Computed properties of Li4CoSn2S7 (C2)

Li4CoSn2S7 was derived from Cu4MnSi2S7 (C2; itself a constructed crystal) by replacing Mn by Co, then replacing Si by Sn, then replacing Cu by Li.

Structure relaxed by HSE06 in our DFT code. Relaxed separately: r2SCAN (our DFT code) and the machine-learned potential MACE-MPA-0.

Computing times, on virtual CPUs of a shared AMD EPYC server
Method | k-points | One run
HSE06 (our DFT code) | 6×6×3 | 2.7 min on 8 CPUs
r2SCAN (our DFT code) | 6×6×3 | 3.9 min on 2 CPUs
rSCAN (VASP) | 6×6×3 | not given
mBEEF (VASP) | 6×6×3 | not given
ωB97X (VASP) | 3×3×2 | not given
MACE-MPA-0 | n/a | under 1 s on 1 CPU
PBEsol+DMFT (w2dynamics) | 6×6×4 | not given
One run is the wall time to compute the 14-atom cell from scratch, at fixed geometry with those k-points, plus any analysis of its bands, orbitals and charges, which differs between methods. DMFT's k-points and times are for primitive cells, which can have fewer atoms, and one run covers its bands and all the iterations of its loop.

The formation energy's elemental references include the S8 molecule. Bulk Li4CoSn2S7 was computed with parallel spins. At its relaxed geometry under PBEsol, the lower of two antiparallel starts ends within 15 meV per magnetic atom, so the true order is left open. That test may not hold for HSE06, which finds much larger moments.

Property | HSE06 | r2SCAN | MACE-MPA-0
Band gap (eV) | 3.06 | 1.46 | n/a
Formation energy (eV/atom) | −1.006 | −0.993 | −0.796
Spin moment per atom (μB) | 0.21 | 0.21 | n/a
Volume per atom (Å³) | 21.59 | 21.45 | 21.78
Bulk modulus (GPa) | n/a | n/a | 34

ωB97X typically makes a semiconductor's gap 4.2 eV too wide. The hybrid ωB97X in the program VASP disagrees on the band gap, giving 7.76 eV. PBEsol in our DFT code disagrees on the band gap, giving 0.38 eV. Dynamical mean-field theory (PBEsol+DMFT in w2dynamics; U = 7.3 eV and J = 0.88 eV on Co d; a static U of 3 eV on S p) describes the paramagnet at 600 K. Such results depend on U and J, and a gap is typically 0.6 eV off. The paramagnet is an insulator, whose states are 63% Co d just below the gap and 6% just above. It has a gap of about 2.3 eV and unscreened d moments of up to 2.8 μB.

At 0 K, MACE-MPA-0 finds no imaginary vibration in a supercell of 56 atoms.

Monoclinic, C2 (No. 5), with a = 12.645 Å, b = 5.579 Å, c = 8.632 Å, β = 97.0°
Sn 4c (0.4276, 0.020, 0.277)
S 2b (0, 0.266, 1/2), 4c (0.0710, 0.764, 0.208), 4c (0.3621, 0.748, 0.072), 4c (0.2861, 0.246, 0.355)
Co 2a (0, 0.009, 0)
Li 4c (0.3528, 0.496, 0.569), 4c (0.2153, 0.502, 0.145)